Relaxed structures: Pm-3m BaZrO3(100) on Fm-3m LaN(100)

4 cells of BaZrO3(100) on 5 of LaN(100), with [001] along [01-3]; the film is strained by −0.3% and −0.3% in the plane and +0.4% along its normal. The learned potential PET-MAD placed the film on the substrate, for up to three pairs of terminations. DFT then relaxed up to 6 Å on each side of the interface, with the rest of the substrate held and the rest of the film rigid, and the same atoms of each slab alone.

The interface (20 Ba, 45 La, 45 N, 60 O and 20 Zr atoms), relaxed in r2SCAN+rVV10:
190
Lattice="3.7406 7.4812 0 -7.4812 3.7406 0 0 0 56" pbc="T T F"
La -7.479 3.743 6.883
La -3.738 3.743 6.883
La 0.002 3.743 6.883
La -3.738 7.483 6.883
La 0.002 7.484 6.883
N -1.877 1.858 6.977
N -5.617 5.598 6.977
N -1.877 5.598 6.977
N 1.864 5.598 6.977
N -1.877 9.339 6.977
N -0.004 0.003 9.329
N -3.744 3.743 9.329
N -0.004 3.743 9.329
N -3.744 7.484 9.329
N -0.004 7.484 9.329
La -1.868 1.871 9.41
La -5.608 5.611 9.41
La -1.868 5.611 9.41
La 1.873 5.611 9.41
La -1.868 9.352 9.41
La 0 0 12.005
N -1.87 1.87 12.005
La -3.741 3.741 12.005
La 0 3.741 12.005
N -5.611 5.611 12.005
N -1.87 5.611 12.005
N 1.87 5.611 12.005
La -3.741 7.481 12.005
La 0 7.481 12.005
N -1.87 9.351 12.005
N 0 0 14.65
La -1.87 1.87 14.65
N -3.741 3.741 14.65
N 0 3.741 14.65
La -5.611 5.611 14.65
La -1.87 5.611 14.65
La 1.87 5.611 14.65
N -3.741 7.481 14.65
N 0 7.481 14.65
La -1.87 9.351 14.65
La 0 0 17.295
N -1.87 1.87 17.295
La -3.741 3.741 17.295
La 0 3.741 17.295
N -5.611 5.611 17.295
N -1.87 5.611 17.295
N 1.87 5.611 17.295
La -3.741 7.481 17.295
La 0 7.481 17.295
N -1.87 9.351 17.295
N 0 0 19.94
La -1.87 1.87 19.94
N -3.741 3.741 19.94
N 0 3.741 19.94
La -5.611 5.611 19.94
La -1.87 5.611 19.94
La 1.87 5.611 19.94
N -3.741 7.481 19.94
N 0 7.481 19.94
La -1.87 9.351 19.94
La 0 0 22.585
N -1.87 1.87 22.585
La -3.741 3.741 22.585
La 0 3.741 22.585
N -5.611 5.611 22.585
N -1.87 5.611 22.585
N 1.87 5.611 22.585
La -3.741 7.481 22.585
La 0 7.481 22.585
N -1.87 9.351 22.585
N 0.002 0.014 25.048
La -1.871 5.598 25.089
La -1.808 1.819 25.24
N -3.737 3.662 25.177
N 0.119 3.765 25.18
La -5.652 5.541 25.238
La 1.917 5.667 25.238
N -3.853 7.498 25.177
N -0.004 7.634 25.18
La -1.934 9.388 25.237
N -1.867 5.618 27.442
La -3.403 3.582 27.77
La 0.16 4.077 27.777
La -3.889 7.138 27.77
La -0.342 7.631 27.777
N -1.33 2.295 28.108
N -5.186 5.069 28.112
N 1.449 6.15 28.104
N -2.412 8.929 28.11
La 3.736 7.479 28.613
O -2.985 3.733 30.233
O 0 4.505 30.237
O -3.748 6.722 30.237
O -0.761 7.492 30.242
Zr -4.81 4.915 30.348
Zr -1.175 2.676 30.351
Zr 1.064 6.31 30.356
Zr -2.571 8.549 30.352
O 0.741 1.802 30.508
O -5.695 3.001 30.508
O 1.946 8.224 30.505
O -4.488 9.425 30.508
Ba -1.874 5.612 32.323
O -1.119 2.875 32.441
O -4.609 4.854 32.441
O 0.866 6.369 32.441
O -2.631 8.351 32.442
Ba -0.001 0.001 32.512
Ba -3.744 1.873 32.469
Ba 1.868 3.739 32.47
O 0.917 1.879 34.508
O -5.599 2.819 34.51
Zr -0.958 2.816 34.539
Zr -4.668 4.698 34.539
Zr 0.923 6.526 34.54
Zr -2.787 8.408 34.54
O 1.852 8.406 34.509
O -4.663 9.346 34.511
O -2.827 3.747 34.582
O 0.001 4.654 34.58
O -3.748 6.571 34.581
O -0.919 7.478 34.581
Ba -0.002 0.001 36.639
Ba -3.743 1.871 36.639
O -0.938 2.806 36.639
Ba 1.868 3.742 36.639
O -4.678 4.677 36.639
Ba -1.873 5.612 36.639
O 0.933 6.547 36.639
O -2.808 8.417 36.639
O -1.873 0.936 38.743
O 0.933 1.871 38.743
O -5.613 2.806 38.743
Zr -0.938 2.806 38.743
O -2.808 3.742 38.743
Zr -4.678 4.677 38.743
O -0.002 4.677 38.743
O 2.803 5.612 38.743
O -3.743 6.547 38.743
Zr 0.933 6.547 38.743
O -0.938 7.482 38.743
Zr -2.808 8.417 38.743
Ba -0.002 0.001 40.848
Ba -3.743 1.871 40.848
O -0.938 2.806 40.848
Ba 1.868 3.742 40.848
O -4.678 4.677 40.848
Ba -1.873 5.612 40.848
O 0.933 6.547 40.848
O -2.808 8.417 40.848
O -1.873 0.936 42.953
O 0.933 1.871 42.953
O -5.613 2.806 42.953
Zr -0.938 2.806 42.953
O -2.808 3.742 42.953
Zr -4.678 4.677 42.953
O -0.002 4.677 42.953
O 2.803 5.612 42.953
O -3.743 6.547 42.953
Zr 0.933 6.547 42.953
O -0.938 7.482 42.953
Zr -2.808 8.417 42.953
Ba -0.002 0.003 45.021
Ba -3.743 1.874 45.021
O -0.938 2.806 45.044
Ba 1.868 3.744 45.021
O -4.678 4.676 45.044
Ba -1.873 5.614 45.021
O 0.933 6.546 45.044
O -2.808 8.416 45.044
O -1.875 0.937 47.171
O 0.929 1.867 47.172
O -5.616 2.807 47.171
Zr -0.939 2.809 47.198
O -2.812 3.737 47.172
Zr -4.679 4.679 47.198
O -0.005 4.677 47.171
O 2.799 5.607 47.172
O -3.745 6.548 47.171
Zr 0.932 6.549 47.198
O -0.942 7.478 47.172
Zr -2.809 8.42 47.198
Ba 0 0.011 49.097
Ba -3.741 1.882 49.097
Ba 1.87 3.752 49.097
Ba -1.87 5.622 49.097
O -0.941 2.799 49.243
O -4.681 4.669 49.243
O 0.93 6.54 49.243
O -2.811 8.41 49.243

The strained slab of Pm-3m BaZrO3(100) alone (20 Ba, 60 O and 20 Zr atoms), relaxed in r2SCAN+rVV10:
100
Lattice="3.7406 7.4812 0 -7.4812 3.7406 0 0 0 32" pbc="T T F"
O 0.933 1.865 6.594
Zr -0.937 2.804 6.62
O -2.805 3.741 6.592
Zr -4.677 4.674 6.62
O 0.001 4.672 6.593
O 2.806 5.612 6.592
O -3.744 6.545 6.593
Zr 0.934 6.544 6.62
O -0.938 7.475 6.593
Zr -2.807 8.415 6.62
O 1.867 8.415 6.593
O -1.869 10.283 6.593
Ba 1.869 3.739 8.524
Ba -1.872 5.61 8.526
Ba 3.739 7.48 8.524
Ba -0.002 9.35 8.525
O -0.937 2.804 8.602
O -4.676 4.673 8.602
O 0.935 6.544 8.602
O -2.807 8.415 8.602
O 0.947 1.896 10.72
Zr -0.936 2.804 10.728
O -2.82 3.712 10.722
Zr -4.677 4.674 10.728
O -0.028 4.687 10.721
O 2.791 5.583 10.722
O -3.715 6.531 10.721
Zr 0.934 6.545 10.728
O -0.923 7.506 10.72
Zr -2.807 8.415 10.728
O 1.896 8.402 10.721
O -1.898 10.298 10.721
O -0.936 2.804 12.807
Ba 1.869 3.739 12.807
O -4.677 4.675 12.807
Ba -1.871 5.61 12.807
O 0.934 6.545 12.807
Ba 3.739 7.48 12.807
O -2.807 8.415 12.807
Ba -0.001 9.35 12.807
O 0.934 1.869 14.911
Zr -0.936 2.804 14.911
O -2.807 3.739 14.911
Zr -4.677 4.675 14.911
O -0.001 4.675 14.911
O 2.804 5.61 14.911
O -3.742 6.545 14.911
Zr 0.934 6.545 14.911
O -0.936 7.48 14.911
Zr -2.807 8.415 14.911
O 1.869 8.415 14.911
O -1.872 10.285 14.911
O -0.936 2.804 17.016
Ba 1.869 3.739 17.016
O -4.677 4.675 17.016
Ba -1.871 5.61 17.016
O 0.934 6.545 17.016
Ba 3.739 7.48 17.016
O -2.807 8.415 17.016
Ba -0.001 9.35 17.016
O 0.934 1.869 19.121
Zr -0.936 2.804 19.121
O -2.807 3.739 19.121
Zr -4.677 4.675 19.121
O -0.001 4.675 19.121
O 2.804 5.61 19.121
O -3.742 6.545 19.121
Zr 0.934 6.545 19.121
O -0.936 7.48 19.121
Zr -2.807 8.415 19.121
O 1.869 8.415 19.121
O -1.872 10.285 19.121
Ba -0.001 0.001 21.189
Ba -3.742 1.871 21.189
O -0.936 2.803 21.212
Ba 1.869 3.742 21.189
O -4.677 4.674 21.212
Ba -1.871 5.612 21.189
O 0.934 6.544 21.212
O -2.807 8.414 21.212
O 0.93 1.864 23.34
O -2.811 3.735 23.34
O -0.004 4.675 23.339
O 2.8 5.605 23.34
O -3.744 6.545 23.339
O -0.94 7.475 23.34
O 1.867 8.416 23.339
O -1.874 10.286 23.339
Zr -0.937 2.807 23.366
Zr -4.678 4.677 23.366
Zr 0.933 6.547 23.366
Zr -2.808 8.418 23.366
Ba 0.001 0.009 25.265
Ba -3.74 1.879 25.265
Ba 1.871 3.75 25.265
Ba -1.869 5.62 25.265
O -0.939 2.797 25.411
O -4.68 4.667 25.411
O 0.931 6.537 25.411
O -2.81 8.408 25.411

The interface (20 Ba, 45 La, 45 N, 60 O and 20 Zr atoms), relaxed in r2SCAN+rVV10:
190
Lattice="3.7406 7.4812 0 -7.4812 3.7406 0 0 0 56" pbc="T T F"
La -7.479 3.743 6.792
La -3.738 3.743 6.792
La 0.002 3.743 6.792
La -3.738 7.483 6.792
La 0.002 7.484 6.792
N -1.877 1.858 6.885
N -5.617 5.598 6.885
N -1.877 5.598 6.885
N 1.864 5.598 6.885
N -1.877 9.339 6.885
N -0.004 0.003 9.237
N -3.744 3.743 9.237
N -0.004 3.743 9.237
N -3.744 7.484 9.237
N -0.004 7.484 9.237
La -1.868 1.871 9.318
La -5.608 5.611 9.318
La -1.868 5.611 9.318
La 1.873 5.611 9.318
La -1.868 9.352 9.318
La 0 0 11.913
N -1.87 1.87 11.913
La -3.741 3.741 11.913
La 0 3.741 11.913
N -5.611 5.611 11.913
N -1.87 5.611 11.913
N 1.87 5.611 11.913
La -3.741 7.481 11.913
La 0 7.481 11.913
N -1.87 9.351 11.913
N 0 0 14.558
La -1.87 1.87 14.558
N -3.741 3.741 14.558
N 0 3.741 14.558
La -5.611 5.611 14.558
La -1.87 5.611 14.558
La 1.87 5.611 14.558
N -3.741 7.481 14.558
N 0 7.481 14.558
La -1.87 9.351 14.558
La 0 0 17.203
N -1.87 1.87 17.203
La -3.741 3.741 17.203
La 0 3.741 17.203
N -5.611 5.611 17.203
N -1.87 5.611 17.203
N 1.87 5.611 17.203
La -3.741 7.481 17.203
La 0 7.481 17.203
N -1.87 9.351 17.203
N 0 0 19.848
La -1.87 1.87 19.848
N -3.741 3.741 19.848
N 0 3.741 19.848
La -5.611 5.611 19.848
La -1.87 5.611 19.848
La 1.87 5.611 19.848
N -3.741 7.481 19.848
N 0 7.481 19.848
La -1.87 9.351 19.848
La 0 0 22.493
N -1.87 1.87 22.493
La -3.741 3.741 22.493
La 0 3.741 22.493
N -5.611 5.611 22.493
N -1.87 5.611 22.493
N 1.87 5.611 22.493
La -3.741 7.481 22.493
La 0 7.481 22.493
N -1.87 9.351 22.493
N -3.764 3.747 25.144
La -5.676 5.619 25.139
La -1.837 5.704 25.138
La -1.805 1.82 25.166
La 1.862 5.624 25.229
N 0.05 7.546 25.179
La -1.886 9.306 25.157
N -3.715 11.154 25.199
N -0.081 3.832 25.297
N -3.853 7.447 25.272
La -3.69 3.749 27.458
N -1.696 1.859 27.634
N -5.508 5.376 27.56
N -1.896 5.798 27.573
N -1.645 9.451 27.604
N 1.827 5.537 27.746
La -0.204 3.944 27.802
La -3.96 7.286 27.783
La -3.556 11.086 27.839
La 0.101 7.676 27.88
O -0.995 4.521 30.533
O -4.793 6.725 30.535
O 0.552 8.164 30.508
O -3.267 10.435 30.509
Ba -0.471 1.836 30.666
Ba -4.19 3.722 30.715
Ba 1.624 5.553 30.665
Ba -2.132 7.377 30.708
O -2.223 2.755 32.53
O -1.263 9.347 32.52
Zr -1.225 4.61 32.572
O -5.885 4.658 32.565
O -3.099 5.542 32.553
Zr -4.969 6.535 32.571
Zr 0.591 8.357 32.591
Zr -3.146 10.28 32.588
O 0.646 3.674 32.709
O -0.368 6.508 32.692
O 2.477 7.486 32.689
O -4.014 8.411 32.693
Ba -0.3 1.844 34.742
Ba -4.044 3.72 34.742
O -1.259 4.594 34.718
Ba 1.558 5.567 34.739
O -4.924 6.5 34.72
Ba -2.187 7.441 34.745
O 0.585 8.412 34.711
O -3.08 10.303 34.714
O -2.174 2.775 36.81
O 0.632 3.71 36.81
O -5.914 4.645 36.81
Zr -1.239 4.645 36.81
O -3.109 5.58 36.81
Zr -4.979 6.515 36.81
O -0.303 6.515 36.81
O 2.502 7.451 36.81
O -4.044 8.386 36.81
Zr 0.632 8.386 36.81
O -1.239 9.321 36.81
Zr -3.109 10.256 36.81
Ba -0.303 1.84 38.915
Ba -4.044 3.71 38.915
O -1.239 4.645 38.915
Ba 1.567 5.58 38.915
O -4.979 6.515 38.915
Ba -2.174 7.451 38.915
O 0.632 8.386 38.915
O -3.109 10.256 38.915
O -2.174 2.775 41.02
O 0.632 3.71 41.02
O -5.914 4.645 41.02
Zr -1.239 4.645 41.02
O -3.109 5.58 41.02
Zr -4.979 6.515 41.02
O -0.303 6.515 41.02
O 2.502 7.451 41.02
O -4.044 8.386 41.02
Zr 0.632 8.386 41.02
O -1.239 9.321 41.02
Zr -3.109 10.256 41.02
Ba -0.303 1.84 43.125
Ba -4.044 3.71 43.125
O -1.239 4.645 43.125
Ba 1.567 5.58 43.125
O -4.979 6.515 43.125
Ba -2.174 7.451 43.125
O 0.632 8.386 43.125
O -3.109 10.256 43.125
O -2.171 2.773 45.21
O 0.632 3.708 45.211
O -5.911 4.644 45.21
Zr -1.241 4.645 45.203
O -3.109 5.578 45.211
Zr -4.982 6.515 45.203
O -0.3 6.514 45.21
O 2.502 7.448 45.211
O -4.041 8.384 45.21
Zr 0.629 8.385 45.203
O -1.238 9.319 45.211
Zr -3.111 10.255 45.203
O -1.236 4.646 47.325
O -4.976 6.516 47.325
O 0.634 8.386 47.325
O -3.106 10.256 47.325
Ba -0.307 1.841 47.397
Ba -4.047 3.711 47.397
Ba 1.564 5.581 47.397
Ba -2.177 7.452 47.397
O -2.17 2.774 49.34
O 0.634 3.709 49.339
O -5.91 4.644 49.34
Zr -1.242 4.644 49.312
O -3.107 5.579 49.339
Zr -4.983 6.515 49.312
O -0.3 6.514 49.34
O 2.504 7.45 49.339
O -4.04 8.385 49.34
Zr 0.628 8.385 49.312
O -1.236 9.32 49.339
Zr -3.113 10.255 49.312

The strained slab of Pm-3m BaZrO3(100) alone (20 Ba, 60 O and 20 Zr atoms), relaxed in r2SCAN+rVV10:
100
Lattice="3.7406 7.4812 0 -7.4812 3.7406 0 0 0 32" pbc="T T F"
O -1.279 4.555 6.593
O -4.896 6.622 6.593
O 0.715 8.492 6.593
O -3.15 10.167 6.593
Ba -0.354 1.885 6.706
Ba -4.004 3.721 6.708
Ba 1.609 5.591 6.707
Ba -2.224 7.495 6.706
Zr -1.231 4.663 8.634
O -6.099 4.759 8.599
Zr -4.972 6.533 8.635
O -0.488 6.629 8.598
Zr 0.639 8.403 8.634
Zr -3.101 10.274 8.634
O -1.967 2.693 8.726
O 0.74 3.922 8.655
O -3.197 5.399 8.667
O 2.414 7.269 8.667
O -3.838 8.304 8.725
O -1.13 9.533 8.654
Ba -0.288 1.853 10.817
Ba -4.026 3.721 10.817
O -1.214 4.683 10.78
Ba 1.585 5.592 10.817
O -4.982 6.51 10.78
Ba -2.157 7.463 10.818
O 0.628 8.38 10.78
O -3.085 10.294 10.78
O -2.159 2.788 12.879
O 0.646 3.724 12.879
O -5.9 4.659 12.879
Zr -1.224 4.659 12.879
O -3.095 5.594 12.879
Zr -4.965 6.529 12.879
O -0.289 6.529 12.879
O 2.516 7.464 12.879
O -4.03 8.399 12.879
Zr 0.646 8.399 12.879
O -1.224 9.335 12.879
Zr -3.095 10.27 12.879
Ba -0.289 1.853 14.984
Ba -4.03 3.724 14.984
O -1.224 4.659 14.984
Ba 1.581 5.594 14.984
O -4.965 6.529 14.984
Ba -2.159 7.464 14.984
O 0.646 8.399 14.984
O -3.095 10.27 14.984
O -2.159 2.788 17.089
O 0.646 3.724 17.089
O -5.9 4.659 17.089
Zr -1.224 4.659 17.089
O -3.095 5.594 17.089
Zr -4.965 6.529 17.089
O -0.289 6.529 17.089
O 2.516 7.464 17.089
O -4.03 8.399 17.089
Zr 0.646 8.399 17.089
O -1.224 9.335 17.089
Zr -3.095 10.27 17.089
Ba -0.289 1.853 19.194
Ba -4.03 3.724 19.194
O -1.224 4.659 19.194
Ba 1.581 5.594 19.194
O -4.965 6.529 19.194
Ba -2.159 7.464 19.194
O 0.646 8.399 19.194
O -3.095 10.27 19.194
O -2.156 2.787 21.279
O 0.646 3.721 21.28
O -5.897 4.657 21.279
Zr -1.227 4.658 21.272
O -3.094 5.592 21.28
Zr -4.967 6.529 21.272
O -0.286 6.528 21.279
O 2.517 7.462 21.28
O -4.027 8.398 21.279
Zr 0.643 8.399 21.272
O -1.224 9.332 21.28
Zr -3.097 10.269 21.272
O -1.221 4.659 23.394
O -4.962 6.529 23.394
O 0.649 8.4 23.394
O -3.092 10.27 23.394
Ba -0.292 1.854 23.466
Ba -4.033 3.725 23.466
Ba 1.578 5.595 23.466
Ba -2.163 7.465 23.466
O -2.155 2.787 25.409
O 0.648 3.723 25.408
O -5.896 4.658 25.409
Zr -1.228 4.658 25.381
O -3.092 5.593 25.408
Zr -4.969 6.528 25.381
O -0.285 6.528 25.409
O 2.518 7.463 25.408
O -4.026 8.398 25.409
Zr 0.642 8.399 25.381
O -1.222 9.334 25.408
Zr -3.098 10.269 25.381
